Crystal record: Mg3Zr2Ru (P4/mmm)

Mg3Zr2Ru was built from Mg3Sc2Ru (P4/mmm; itself a constructed crystal) by replacing Sc by Zr.

The geometry is from r2SCAN (our DFT code, 500 eV cutoff) under symmetry constraints. Values from PBEsol (our DFT code) follow a separate relaxation.

Computing times, on virtual CPUs of a shared AMD EPYC server
Method | k-points | One run
r2SCAN (our DFT code) | 12×12×3 | 40 s on 1 CPU
PBEsol (our DFT code) | 12×12×3 | 32 s on 1 CPU
TM (VASP) | 12×12×3 | not given
r2SCAN+SOC (our DFT code) | 12×12×3 | 2.7 min on 2 CPUs
HSE12+SOC (our DFT code) | 10×10×3 | 1.8 min on 16 CPUs
HSE06 (our DFT code) | 10×10×3 | 41 s on 4 CPUs
PBEsol+DMFT (w2dynamics) | 12×12×4 | not given
One run is the wall time to compute the 6-atom cell from scratch, at fixed geometry with those k-points, plus any analysis of its bands, orbitals and charges, which differs between methods. DMFT's k-points and times are for primitive cells, which can have fewer atoms, and one run covers its bands and all the iterations of its loop.

The plasma energy is the unscreened one, from the bands' slopes on the Fermi surface, which was sampled on a fine grid of its own, and not on the k-mesh. It is not the plasmon's energy, which is shifted by transitions between bands. Among metals that have been measured, Drude fits to optical data mostly come within 10% of such values for simple and noble metals. They are up to about 40% lower for transition metals and their compounds, and lower still for strongly correlated ones. The mean over directions is a root mean square, and can be far from the value in any one direction: here the values in the basal plane and along c differ by a factor of up to 2.0. The product ρλ of resistivity and mean free path follows from the Fermi surface alone, which was sampled on a fine grid of its own, and not on the k-mesh. It assumes one mean free path λ for all electrons, and gives neither ρ nor λ by itself. The smaller it is, the less resistivity a thin film's or wire's surfaces add. As a guide to real films it is rough: among metals that have been measured, fits to resistivity against thickness match it for some, and are larger for most, at times tenfold. The mean over directions is a harmonic one, and can be far from the value in any one direction: here the values in the basal plane and along c differ by a factor of up to 3.5.

The crystal is tetragonal, P4/mmm (No. 123), with a = 3.204 Å, c = 12.113 Å. Its sites are Mg 1a (0, 0, 0), 2h (1/2, 1/2, 0.1737); Zr 2g (0, 0, 0.3633); Ru 1d (1/2, 1/2, 1/2).

Method | Formation energy (eV/atom) | Volume per atom (Å³) | Drude plasma energy (mean over directions), in eV | Resistivity times mean free path, ρλ (mean over directions), in 10⁻¹⁶ Ω m²
r2SCAN | −0.174 | 20.73 | 3.97 | 12.3
PBEsol | −0.149 | 20.37 | 4.07 | 11.9

It has no band gap in r2SCAN, and the states at the Fermi level are mainly Zr d. It has none in HSE12+SOC or HSE06 either. Dynamical mean-field theory (PBEsol+DMFT in w2dynamics; U = 4.7 eV and J = 0.62 eV on Ru d) describes the paramagnet at 600 K. Such results depend on U and J. The paramagnet is a Fermi liquid. It has a mass enhancement of 1.0 and no large unscreened d moment.

At 0 K, PBEsol finds an imaginary vibration in a supercell of 192 atoms, which may only come from too few k-points.